Relaxed structures from a DFT study of the reaction PH* → P* + H* (decomposition of an adsorbed fragment; the group's H moves to a surface Si atom that is two bonds from its site) bridging the two atoms of one dimer (Si and Si) on otherwise clean Si(001)-2×1

They can include metastable forms and reference structures, such as a clean host or a free molecule. Learned potentials proposed many of the starting structures, and made any amorphous part.

A slab (H33PSi112), relaxed in r2SCAN+rVV10 with the first 64 atoms held:
146
Lattice="15.3748 0 0 0 15.3748 0 0 0 22.5" pbc="T T F"
H 1.922 0.789 6
H 5.766 0.789 6
H 9.609 0.789 6
H 13.453 0.789 6
H 1.922 3.055 6
H 5.766 3.055 6
H 9.609 3.055 6
H 13.453 3.055 6
H 1.922 4.633 6
H 5.766 4.633 6
H 9.609 4.633 6
H 13.453 4.633 6
H 1.922 6.899 6
H 5.766 6.899 6
H 9.609 6.899 6
H 13.453 6.899 6
H 1.922 8.476 6
H 5.766 8.476 6
H 9.609 8.476 6
H 13.453 8.476 6
H 1.922 10.742 6
H 5.766 10.742 6
H 9.609 10.742 6
H 13.453 10.742 6
H 1.922 12.32 6
H 5.766 12.32 6
H 9.609 12.32 6
H 13.453 12.32 6
H 1.922 14.586 6
H 5.766 14.586 6
H 9.609 14.586 6
H 13.453 14.586 6
Si 1.922 1.922 6.968
Si 5.766 1.922 6.968
Si 9.609 1.922 6.968
Si 13.453 1.922 6.968
Si 1.922 5.766 6.968
Si 5.766 5.766 6.968
Si 9.609 5.766 6.968
Si 13.453 5.766 6.968
Si 1.922 9.609 6.968
Si 5.766 9.609 6.968
Si 9.609 9.609 6.968
Si 13.453 9.609 6.968
Si 1.922 13.453 6.968
Si 5.766 13.453 6.968
Si 9.609 13.453 6.968
Si 13.453 13.453 6.968
Si 0 1.922 8.327
Si 3.844 1.922 8.327
Si 7.687 1.922 8.327
Si 11.531 1.922 8.327
Si 0 5.766 8.327
Si 3.844 5.766 8.327
Si 7.687 5.766 8.327
Si 11.531 5.766 8.327
Si 0 9.609 8.327
Si 3.844 9.609 8.327
Si 7.687 9.609 8.327
Si 11.531 9.609 8.327
Si 0 13.453 8.327
Si 3.844 13.453 8.327
Si 7.687 13.453 8.327
Si 11.531 13.453 8.327
Si 3.862 0 9.687
Si 7.626 0 9.684
Si 11.546 0 9.687
Si 15.311 0 9.681
Si 3.903 3.841 9.679
Si 7.669 3.84 9.68
Si 11.593 3.842 9.681
Si 15.357 3.843 9.684
Si 3.862 7.687 9.688
Si 7.64 7.687 9.689
Si 11.549 7.687 9.688
Si 15.308 7.688 9.685
Si 3.903 11.533 9.679
Si 7.668 11.535 9.679
Si 11.592 11.532 9.681
Si 15.356 11.532 9.684
Si 1.89 0 10.939
Si 9.578 -0.001 10.948
Si 1.951 3.843 10.941
Si 9.633 3.839 10.935
Si 1.89 7.688 10.94
Si 1.951 11.532 10.94
Si 9.633 11.535 10.934
Si 9.591 7.685 10.962
Si 5.741 0.001 11.146
Si 13.425 0 11.14
Si 5.791 3.835 11.132
Si 13.481 3.844 11.139
Si 5.748 7.686 11.14
Si 5.79 11.541 11.132
Si 13.481 11.531 11.139
Si 13.424 7.687 11.15
Si 1.926 1.921 12.267
Si 9.614 1.924 12.27
Si 9.644 5.748 12.267
Si 1.922 5.766 12.268
Si 1.921 9.61 12.267
Si 9.643 9.624 12.265
Si 9.615 13.45 12.271
Si 1.925 13.454 12.266
Si 13.457 1.921 12.547
Si 5.752 5.753 12.537
Si 5.748 9.62 12.534
Si 13.458 13.453 12.547
Si 5.771 1.923 12.557
Si 13.447 5.756 12.555
Si 13.448 9.619 12.555
Si 5.768 13.454 12.555
Si 0.108 1.812 13.801
Si 7.803 1.807 13.815
Si 3.738 2.028 13.806
Si 11.434 2.028 13.804
Si 3.734 5.656 13.805
Si 11.417 5.657 13.802
Si 7.791 5.76 13.768
Si 0.103 5.872 13.8
Si 0.105 9.502 13.802
Si 7.788 9.622 13.759
Si 3.732 9.722 13.804
Si 11.416 9.72 13.799
Si 3.737 13.347 13.805
Si 11.434 13.352 13.806
Si 0.109 13.559 13.802
Si 7.798 13.578 13.814
Si 2.851 0.001 14.542
Si 10.546 0.003 14.533
Si 0.99 3.844 14.532
Si 2.854 7.688 14.536
Si 0.993 11.529 14.537
Si 8.749 3.793 14.565
Si 8.739 11.59 14.555
Si 10.868 7.686 14.842
Si 8.516 7.692 14.854
Si 0.625 -0.001 15.265
Si 8.325 0.003 15.275
Si 3.212 3.842 15.263
Si 10.965 3.838 15.278
Si 0.629 7.687 15.259
Si 3.216 11.534 15.267
Si 10.952 11.538 15.27
P 9.68 7.59 16.807
H 9.687 9.009 16.963

A slab (H33PSi112), relaxed in r2SCAN+rVV10 with the first 64 atoms held:
146
Lattice="15.3748 0 0 0 15.3748 0 0 0 22.5" pbc="T T F"
H 1.922 0.789 6
H 5.766 0.789 6
H 9.609 0.789 6
H 13.453 0.789 6
H 1.922 3.055 6
H 5.766 3.055 6
H 9.609 3.055 6
H 13.453 3.055 6
H 1.922 4.633 6
H 5.766 4.633 6
H 9.609 4.633 6
H 13.453 4.633 6
H 1.922 6.899 6
H 5.766 6.899 6
H 9.609 6.899 6
H 13.453 6.899 6
H 1.922 8.476 6
H 5.766 8.476 6
H 9.609 8.476 6
H 13.453 8.476 6
H 1.922 10.742 6
H 5.766 10.742 6
H 9.609 10.742 6
H 13.453 10.742 6
H 1.922 12.32 6
H 5.766 12.32 6
H 9.609 12.32 6
H 13.453 12.32 6
H 1.922 14.586 6
H 5.766 14.586 6
H 9.609 14.586 6
H 13.453 14.586 6
Si 1.922 1.922 6.968
Si 5.766 1.922 6.968
Si 9.609 1.922 6.968
Si 13.453 1.922 6.968
Si 1.922 5.766 6.968
Si 5.766 5.766 6.968
Si 9.609 5.766 6.968
Si 13.453 5.766 6.968
Si 1.922 9.609 6.968
Si 5.766 9.609 6.968
Si 9.609 9.609 6.968
Si 13.453 9.609 6.968
Si 1.922 13.453 6.968
Si 5.766 13.453 6.968
Si 9.609 13.453 6.968
Si 13.453 13.453 6.968
Si 0 1.922 8.327
Si 3.844 1.922 8.327
Si 7.687 1.922 8.327
Si 11.531 1.922 8.327
Si 0 5.766 8.327
Si 3.844 5.766 8.327
Si 7.687 5.766 8.327
Si 11.531 5.766 8.327
Si 0 9.609 8.327
Si 3.844 9.609 8.327
Si 7.687 9.609 8.327
Si 11.531 9.609 8.327
Si 0 13.453 8.327
Si 3.844 13.453 8.327
Si 7.687 13.453 8.327
Si 11.531 13.453 8.327
Si 3.865 -0.001 9.687
Si 7.633 0.001 9.69
Si 11.546 -0.001 9.687
Si 3.898 3.839 9.673
Si 7.666 3.846 9.685
Si 11.576 3.848 9.691
Si 15.358 3.84 9.678
Si 3.864 7.688 9.684
Si 7.646 7.685 9.693
Si 11.55 7.687 9.687
Si 15.316 7.69 9.678
Si 3.903 11.532 9.678
Si 7.668 11.534 9.68
Si 11.592 11.531 9.681
Si 15.354 11.531 9.687
Si 15.314 15.372 9.679
Si 1.949 3.839 10.937
Si 1.894 7.688 10.938
Si 1.951 11.53 10.939
Si 9.634 11.542 10.933
Si 1.892 15.372 10.939
Si 9.587 0.012 10.962
Si 9.619 3.87 10.967
Si 9.598 7.688 10.973
Si 5.777 3.825 11.123
Si 13.479 3.832 11.124
Si 5.747 7.685 11.135
Si 13.434 7.691 11.133
Si 5.789 11.536 11.13
Si 13.476 11.525 11.146
Si 5.742 15.372 11.146
Si 13.429 15.361 11.133
Si 1.921 1.919 12.266
Si 9.583 1.945 12.275
Si 1.921 5.763 12.259
Si 9.616 5.788 12.332
Si 1.921 9.609 12.266
Si 9.642 9.631 12.262
Si 1.922 13.451 12.267
Si 9.617 13.454 12.28
Si 13.466 1.908 12.529
Si 5.734 5.746 12.514
Si 13.479 5.754 12.513
Si 5.752 9.615 12.533
Si 5.768 1.918 12.553
Si 13.44 9.605 12.558
Si 5.766 13.446 12.553
Si 13.45 13.447 12.555
Si 0.106 1.804 13.801
Si 7.797 1.857 13.803
Si 3.736 2.025 13.798
Si 11.435 1.958 13.764
Si 3.729 5.649 13.793
Si 7.732 5.737 13.782
Si 11.483 5.735 13.785
Si 0.11 5.867 13.79
Si 0.102 9.497 13.799
Si 7.793 9.607 13.764
Si 3.735 9.718 13.803
Si 11.402 9.7 13.81
Si 3.736 13.342 13.804
Si 11.43 13.324 13.829
Si 0.107 13.552 13.802
Si 7.794 13.554 13.812
Si 0.988 3.836 14.529
Si 2.855 7.683 14.529
Si 0.993 11.523 14.535
Si 10.505 15.338 14.534
Si 2.851 15.372 14.535
Si 8.74 11.569 14.566
Si 8.404 3.819 14.931
Si 8.402 7.662 14.925
Si 10.87 7.689 14.913
Si 10.793 3.85 15.023
Si 8.292 0.012 15.231
Si 3.21 3.839 15.257
Si 0.63 7.68 15.252
Si 3.216 11.529 15.266
Si 10.952 11.51 15.299
Si 0.627 15.366 15.263
H 11.329 3.807 16.411
P 9.642 7.317 16.684

A slab (H33PSi112), relaxed in r2SCAN+rVV10 with the first 64 atoms held:
146
Lattice="15.3748 0 0 0 15.3748 0 0 0 22.5" pbc="T T F"
H 1.922 0.789 6
H 5.766 0.789 6
H 9.609 0.789 6
H 13.453 0.789 6
H 1.922 3.055 6
H 5.766 3.055 6
H 9.609 3.055 6
H 13.453 3.055 6
H 1.922 4.633 6
H 5.766 4.633 6
H 9.609 4.633 6
H 13.453 4.633 6
H 1.922 6.899 6
H 5.766 6.899 6
H 9.609 6.899 6
H 13.453 6.899 6
H 1.922 8.476 6
H 5.766 8.476 6
H 9.609 8.476 6
H 13.453 8.476 6
H 1.922 10.742 6
H 5.766 10.742 6
H 9.609 10.742 6
H 13.453 10.742 6
H 1.922 12.32 6
H 5.766 12.32 6
H 9.609 12.32 6
H 13.453 12.32 6
H 1.922 14.586 6
H 5.766 14.586 6
H 9.609 14.586 6
H 13.453 14.586 6
Si 1.922 1.922 6.968
Si 5.766 1.922 6.968
Si 9.609 1.922 6.968
Si 13.453 1.922 6.968
Si 1.922 5.766 6.968
Si 5.766 5.766 6.968
Si 9.609 5.766 6.968
Si 13.453 5.766 6.968
Si 1.922 9.609 6.968
Si 5.766 9.609 6.968
Si 9.609 9.609 6.968
Si 13.453 9.609 6.968
Si 1.922 13.453 6.968
Si 5.766 13.453 6.968
Si 9.609 13.453 6.968
Si 13.453 13.453 6.968
Si 0 1.922 8.327
Si 3.844 1.922 8.327
Si 7.687 1.922 8.327
Si 11.531 1.922 8.327
Si 0 5.766 8.327
Si 3.844 5.766 8.327
Si 7.687 5.766 8.327
Si 11.531 5.766 8.327
Si 0 9.609 8.327
Si 3.844 9.609 8.327
Si 7.687 9.609 8.327
Si 11.531 9.609 8.327
Si 0 13.453 8.327
Si 3.844 13.453 8.327
Si 7.687 13.453 8.327
Si 11.531 13.453 8.327
Si 3.864 0.001 9.685
Si 11.546 -0.001 9.685
Si 15.319 0.003 9.675
Si 3.901 3.842 9.677
Si 7.667 3.841 9.681
Si 11.587 3.844 9.684
Si 15.353 3.842 9.687
Si 3.866 7.686 9.684
Si 7.653 7.695 9.703
Si 11.542 7.691 9.697
Si 15.317 7.685 9.677
Si 3.902 11.534 9.674
Si 7.667 11.529 9.682
Si 11.581 11.529 9.683
Si 15.36 11.532 9.679
Si 7.629 15.372 9.686
Si 1.894 0.003 10.938
Si 1.95 3.844 10.94
Si 9.628 3.853 10.941
Si 1.895 7.683 10.937
Si 1.951 11.533 10.937
Si 9.584 0 10.954
Si 9.601 7.706 11.006
Si 9.628 11.513 10.951
Si 5.739 0.001 11.143
Si 13.434 0.015 11.125
Si 5.786 3.837 11.129
Si 13.475 3.846 11.143
Si 5.746 7.684 11.135
Si 13.435 7.672 11.131
Si 5.781 11.54 11.127
Si 13.479 11.53 11.122
Si 1.919 1.922 12.266
Si 9.607 1.93 12.277
Si 1.919 5.765 12.269
Si 9.637 5.756 12.293
Si 1.924 9.608 12.258
Si 9.552 13.434 12.259
Si 1.923 13.455 12.262
Si 9.59 9.64 12.361
Si 5.764 1.925 12.55
Si 5.757 5.753 12.532
Si 5.742 9.616 12.522
Si 13.49 9.607 12.514
Si 5.761 13.454 12.548
Si 13.491 13.461 12.508
Si 13.45 1.922 12.552
Si 13.439 5.759 12.558
Si 11.458 13.443 13.729
Si 0.104 1.818 13.802
Si 7.789 1.82 13.809
Si 3.735 2.031 13.802
Si 11.426 2.037 13.817
Si 3.738 5.654 13.799
Si 11.415 5.674 13.822
Si 7.776 5.791 13.793
Si 0.099 5.872 13.799
Si 0.118 9.494 13.795
Si 11.518 9.537 13.829
Si 7.725 9.61 13.817
Si 3.732 9.716 13.791
Si 3.734 13.348 13.797
Si 7.784 13.511 13.804
Si 0.114 13.566 13.802
Si 2.852 0.002 14.536
Si 10.477 0.029 14.525
Si 0.989 3.848 14.536
Si 2.855 7.684 14.53
Si 0.987 11.529 14.529
Si 8.722 3.816 14.564
Si 10.662 11.493 14.682
Si 10.834 7.627 14.986
Si 8.425 7.708 14.991
Si 8.301 11.546 15.004
Si 8.268 15.354 15.237
Si 0.627 0.004 15.262
Si 3.213 3.844 15.261
Si 10.938 3.847 15.282
Si 0.63 7.683 15.26
Si 3.209 11.531 15.25
H 7.944 11.571 16.449
P 9.625 7.814 16.798

A slab (H33PSi112), relaxed in r2SCAN+rVV10 with the first 64 atoms held:
146
Lattice="15.3748 0 0 0 15.3748 0 0 0 22.5" pbc="T T F"
H 1.922 0.789 6
H 5.766 0.789 6
H 9.609 0.789 6
H 13.453 0.789 6
H 1.922 3.055 6
H 5.766 3.055 6
H 9.609 3.055 6
H 13.453 3.055 6
H 1.922 4.633 6
H 5.766 4.633 6
H 9.609 4.633 6
H 13.453 4.633 6
H 1.922 6.899 6
H 5.766 6.899 6
H 9.609 6.899 6
H 13.453 6.899 6
H 1.922 8.476 6
H 5.766 8.476 6
H 9.609 8.476 6
H 13.453 8.476 6
H 1.922 10.742 6
H 5.766 10.742 6
H 9.609 10.742 6
H 13.453 10.742 6
H 1.922 12.32 6
H 5.766 12.32 6
H 9.609 12.32 6
H 13.453 12.32 6
H 1.922 14.586 6
H 5.766 14.586 6
H 9.609 14.586 6
H 13.453 14.586 6
Si 1.922 1.922 6.968
Si 5.766 1.922 6.968
Si 9.609 1.922 6.968
Si 13.453 1.922 6.968
Si 1.922 5.766 6.968
Si 5.766 5.766 6.968
Si 9.609 5.766 6.968
Si 13.453 5.766 6.968
Si 1.922 9.609 6.968
Si 5.766 9.609 6.968
Si 9.609 9.609 6.968
Si 13.453 9.609 6.968
Si 1.922 13.453 6.968
Si 5.766 13.453 6.968
Si 9.609 13.453 6.968
Si 13.453 13.453 6.968
Si 0 1.922 8.327
Si 3.844 1.922 8.327
Si 7.687 1.922 8.327
Si 11.531 1.922 8.327
Si 0 5.766 8.327
Si 3.844 5.766 8.327
Si 7.687 5.766 8.327
Si 11.531 5.766 8.327
Si 0 9.609 8.327
Si 3.844 9.609 8.327
Si 7.687 9.609 8.327
Si 11.531 9.609 8.327
Si 0 13.453 8.327
Si 3.844 13.453 8.327
Si 7.687 13.453 8.327
Si 11.531 13.453 8.327
Si 3.865 0.001 9.687
Si 7.631 -0.001 9.688
Si 11.545 0.001 9.688
Si 15.315 0.003 9.679
Si 3.902 3.842 9.678
Si 7.666 3.841 9.678
Si 11.59 3.843 9.682
Si 15.353 3.844 9.687
Si 3.863 7.686 9.684
Si 7.643 7.69 9.692
Si 11.546 7.689 9.689
Si 15.315 7.685 9.678
Si 3.901 11.536 9.673
Si 7.673 11.528 9.689
Si 11.58 11.527 9.689
Si 15.361 11.534 9.678
Si 1.893 0.003 10.938
Si 1.95 3.845 10.939
Si 9.63 3.835 10.933
Si 1.893 7.687 10.937
Si 1.952 11.536 10.937
Si 9.593 7.693 10.975
Si 9.631 11.511 10.972
Si 9.584 15.363 10.96
Si 5.742 0 11.146
Si 13.429 0.013 11.133
Si 5.788 3.838 11.131
Si 13.475 3.848 11.145
Si 5.745 7.689 11.133
Si 13.432 7.683 11.133
Si 5.78 11.549 11.124
Si 13.483 11.543 11.122
Si 1.922 1.924 12.266
Si 9.612 1.922 12.277
Si 9.639 5.748 12.261
Si 1.919 5.766 12.266
Si 1.923 9.612 12.258
Si 9.606 9.592 12.339
Si 9.575 13.437 12.28
Si 1.925 13.457 12.266
Si 5.752 5.759 12.531
Si 5.738 9.626 12.513
Si 13.484 9.622 12.512
Si 13.472 13.465 12.527
Si 5.766 1.926 12.552
Si 13.449 1.926 12.556
Si 13.441 5.768 12.556
Si 5.775 13.456 12.557
Si 0.107 1.818 13.801
Si 7.792 1.812 13.813
Si 3.737 2.031 13.803
Si 11.425 2.043 13.822
Si 3.735 5.657 13.801
Si 11.402 5.668 13.806
Si 7.791 5.769 13.767
Si 0.101 5.875 13.799
Si 0.114 9.505 13.791
Si 7.733 9.647 13.784
Si 11.492 9.633 13.788
Si 3.733 9.724 13.791
Si 3.742 13.349 13.799
Si 11.443 13.419 13.764
Si 7.804 13.502 13.814
Si 0.11 13.568 13.801
Si 2.854 0.001 14.537
Si 10.5 0.029 14.535
Si 0.991 3.848 14.535
Si 2.855 7.691 14.527
Si 0.991 11.536 14.53
Si 8.734 3.801 14.563
Si 8.401 7.721 14.926
Si 10.874 7.678 14.907
Si 8.363 11.549 15.016
Si 10.759 11.525 14.957
Si 8.286 15.354 15.239
Si 0.629 0.006 15.262
Si 3.215 3.845 15.263
Si 10.945 3.858 15.292
Si 0.631 7.691 15.253
Si 3.214 11.535 15.255
H 7.864 11.542 16.419
P 9.645 8.059 16.678

A slab (H33PSi112), relaxed in r2SCAN+rVV10 with the first 64 atoms held:
146
Lattice="15.3748 0 0 0 15.3748 0 0 0 22.5" pbc="T T F"
H 1.922 0.789 6
H 5.766 0.789 6
H 9.609 0.789 6
H 13.453 0.789 6
H 1.922 3.055 6
H 5.766 3.055 6
H 9.609 3.055 6
H 13.453 3.055 6
H 1.922 4.633 6
H 5.766 4.633 6
H 9.609 4.633 6
H 13.453 4.633 6
H 1.922 6.899 6
H 5.766 6.899 6
H 9.609 6.899 6
H 13.453 6.899 6
H 1.922 8.476 6
H 5.766 8.476 6
H 9.609 8.476 6
H 13.453 8.476 6
H 1.922 10.742 6
H 5.766 10.742 6
H 9.609 10.742 6
H 13.453 10.742 6
H 1.922 12.32 6
H 5.766 12.32 6
H 9.609 12.32 6
H 13.453 12.32 6
H 1.922 14.586 6
H 5.766 14.586 6
H 9.609 14.586 6
H 13.453 14.586 6
Si 1.922 1.922 6.968
Si 5.766 1.922 6.968
Si 9.609 1.922 6.968
Si 13.453 1.922 6.968
Si 1.922 5.766 6.968
Si 5.766 5.766 6.968
Si 9.609 5.766 6.968
Si 13.453 5.766 6.968
Si 1.922 9.609 6.968
Si 5.766 9.609 6.968
Si 9.609 9.609 6.968
Si 13.453 9.609 6.968
Si 1.922 13.453 6.968
Si 5.766 13.453 6.968
Si 9.609 13.453 6.968
Si 13.453 13.453 6.968
Si 0 1.922 8.327
Si 3.844 1.922 8.327
Si 7.687 1.922 8.327
Si 11.531 1.922 8.327
Si 0 5.766 8.327
Si 3.844 5.766 8.327
Si 7.687 5.766 8.327
Si 11.531 5.766 8.327
Si 0 9.609 8.327
Si 3.844 9.609 8.327
Si 7.687 9.609 8.327
Si 11.531 9.609 8.327
Si 0 13.453 8.327
Si 3.844 13.453 8.327
Si 7.687 13.453 8.327
Si 11.531 13.453 8.327
Si 3.862 0.002 9.683
Si 15.317 0.003 9.676
Si 3.904 3.841 9.678
Si 7.672 3.84 9.682
Si 11.593 3.843 9.682
Si 15.356 3.843 9.686
Si 3.86 7.686 9.684
Si 7.647 7.692 9.699
Si 11.539 7.692 9.7
Si 15.312 7.685 9.679
Si 3.899 11.533 9.674
Si 7.664 11.531 9.677
Si 11.584 11.528 9.683
Si 15.357 11.532 9.679
Si 7.631 15.373 9.687
Si 11.551 15.373 9.685
Si 1.894 0.003 10.939
Si 1.952 3.845 10.939
Si 9.638 3.849 10.939
Si 1.89 7.684 10.938
Si 1.949 11.532 10.936
Si 9.622 11.503 10.94
Si 9.586 7.696 11.003
Si 9.586 15.372 10.955
Si 5.739 0.008 11.139
Si 13.435 0.013 11.13
Si 5.79 3.837 11.13
Si 13.48 3.85 11.142
Si 5.742 7.679 11.133
Si 13.432 7.678 11.138
Si 5.782 11.537 11.123
Si 13.48 11.529 11.129
Si 1.923 1.924 12.266
Si 9.621 1.925 12.277
Si 9.644 5.749 12.296
Si 1.919 5.765 12.271
Si 1.92 9.609 12.259
Si 9.635 9.634 12.344
Si 9.61 13.423 12.254
Si 1.926 13.454 12.261
Si 5.757 5.752 12.536
Si 5.732 9.613 12.517
Si 13.473 9.609 12.529
Si 5.752 13.456 12.532
Si 13.485 13.462 12.519
Si 5.769 1.926 12.554
Si 13.455 1.927 12.551
Si 13.436 5.762 12.56
Si 0.11 1.82 13.802
Si 7.802 1.822 13.806
Si 3.738 2.034 13.803
Si 11.44 2.067 13.827
Si 3.737 5.654 13.801
Si 11.416 5.701 13.831
Si 7.781 5.779 13.792
Si 0.098 5.874 13.8
Si 0.111 9.498 13.796
Si 7.715 9.54 13.818
Si 11.484 9.603 13.82
Si 3.727 9.718 13.794
Si 3.736 13.348 13.8
Si 11.46 13.427 13.753
Si 0.117 13.565 13.801
Si 7.782 13.553 13.771
Si 2.852 0.004 14.532
Si 10.525 0.047 14.521
Si 0.99 3.851 14.538
Si 2.852 7.684 14.531
Si 0.994 11.529 14.528
Si 8.741 3.815 14.571
Si 8.5 11.532 14.639
Si 8.45 7.664 15.011
Si 10.848 7.669 14.995
Si 10.852 11.527 15.008
Si 8.309 15.363 15.238
Si 0.629 0.005 15.263
Si 3.215 3.845 15.266
Si 10.956 3.872 15.301
Si 0.63 7.686 15.26
Si 3.218 11.531 15.258
H 11.23 11.599 16.445
P 9.655 7.776 16.821

A slab (H33PSi112), relaxed in r2SCAN+rVV10 with the first 64 atoms held:
146
Lattice="15.3748 0 0 0 15.3748 0 0 0 22.5" pbc="T T F"
H 1.922 0.789 6
H 5.766 0.789 6
H 9.609 0.789 6
H 13.453 0.789 6
H 1.922 3.055 6
H 5.766 3.055 6
H 9.609 3.055 6
H 13.453 3.055 6
H 1.922 4.633 6
H 5.766 4.633 6
H 9.609 4.633 6
H 13.453 4.633 6
H 1.922 6.899 6
H 5.766 6.899 6
H 9.609 6.899 6
H 13.453 6.899 6
H 1.922 8.476 6
H 5.766 8.476 6
H 9.609 8.476 6
H 13.453 8.476 6
H 1.922 10.742 6
H 5.766 10.742 6
H 9.609 10.742 6
H 13.453 10.742 6
H 1.922 12.32 6
H 5.766 12.32 6
H 9.609 12.32 6
H 13.453 12.32 6
H 1.922 14.586 6
H 5.766 14.586 6
H 9.609 14.586 6
H 13.453 14.586 6
Si 1.922 1.922 6.968
Si 5.766 1.922 6.968
Si 9.609 1.922 6.968
Si 13.453 1.922 6.968
Si 1.922 5.766 6.968
Si 5.766 5.766 6.968
Si 9.609 5.766 6.968
Si 13.453 5.766 6.968
Si 1.922 9.609 6.968
Si 5.766 9.609 6.968
Si 9.609 9.609 6.968
Si 13.453 9.609 6.968
Si 1.922 13.453 6.968
Si 5.766 13.453 6.968
Si 9.609 13.453 6.968
Si 13.453 13.453 6.968
Si 0 1.922 8.327
Si 3.844 1.922 8.327
Si 7.687 1.922 8.327
Si 11.531 1.922 8.327
Si 0 5.766 8.327
Si 3.844 5.766 8.327
Si 7.687 5.766 8.327
Si 11.531 5.766 8.327
Si 0 9.609 8.327
Si 3.844 9.609 8.327
Si 7.687 9.609 8.327
Si 11.531 9.609 8.327
Si 0 13.453 8.327
Si 3.844 13.453 8.327
Si 7.687 13.453 8.327
Si 11.531 13.453 8.327
Si 3.865 0.001 9.686
Si 7.634 -0.001 9.69
Si 11.548 0.001 9.687
Si 15.315 0.003 9.679
Si 3.902 3.842 9.678
Si 7.669 3.84 9.68
Si 11.593 3.843 9.681
Si 15.353 3.844 9.688
Si 3.864 7.686 9.684
Si 7.647 7.69 9.693
Si 11.55 7.688 9.687
Si 15.316 7.685 9.678
Si 3.898 11.535 9.673
Si 7.666 11.528 9.685
Si 11.575 11.526 9.692
Si 15.357 11.534 9.679
Si 1.893 0.002 10.939
Si 1.951 3.845 10.939
Si 9.635 3.832 10.934
Si 1.894 7.687 10.938
Si 1.948 11.536 10.937
Si 9.599 7.689 10.974
Si 9.618 11.504 10.969
Si 9.588 15.361 10.961
Si 5.742 0.002 11.145
Si 13.43 0.014 11.134
Si 5.789 3.84 11.129
Si 13.476 3.849 11.147
Si 5.747 7.691 11.134
Si 13.434 7.683 11.133
Si 5.777 11.549 11.123
Si 13.479 11.543 11.125
Si 1.924 1.924 12.266
Si 9.617 1.918 12.279
Si 9.642 5.745 12.262
Si 1.92 5.766 12.266
Si 1.92 9.612 12.259
Si 9.614 9.587 12.336
Si 9.581 13.43 12.276
Si 1.922 13.456 12.266
Si 5.752 5.76 12.53
Si 5.734 9.628 12.515
Si 13.477 9.62 12.513
Si 13.464 13.467 12.531
Si 5.766 1.928 12.55
Si 13.449 1.927 12.558
Si 13.44 5.769 12.557
Si 5.769 13.457 12.552
Si 0.109 1.82 13.801
Si 7.794 1.819 13.809
Si 3.738 2.034 13.803
Si 11.428 2.051 13.831
Si 3.736 5.659 13.802
Si 11.403 5.677 13.809
Si 7.792 5.769 13.763
Si 0.101 5.875 13.799
Si 0.109 9.505 13.789
Si 7.731 9.641 13.784
Si 11.483 9.643 13.786
Si 3.728 9.727 13.793
Si 3.738 13.349 13.799
Si 11.431 13.419 13.765
Si 7.796 13.514 13.804
Si 0.107 13.57 13.8
Si 2.856 0.003 14.536
Si 10.498 0.039 14.533
Si 0.994 3.85 14.534
Si 2.854 7.693 14.528
Si 0.987 11.537 14.527
Si 8.736 3.806 14.562
Si 8.402 7.714 14.926
Si 10.87 7.687 14.914
Si 8.401 11.555 14.939
Si 10.789 11.527 15.024
Si 8.284 15.362 15.232
Si 0.631 0.007 15.262
Si 3.217 3.847 15.264
Si 10.946 3.867 15.298
Si 0.63 7.692 15.251
Si 3.209 11.537 15.258
H 11.328 11.569 16.411
P 9.642 8.046 16.686
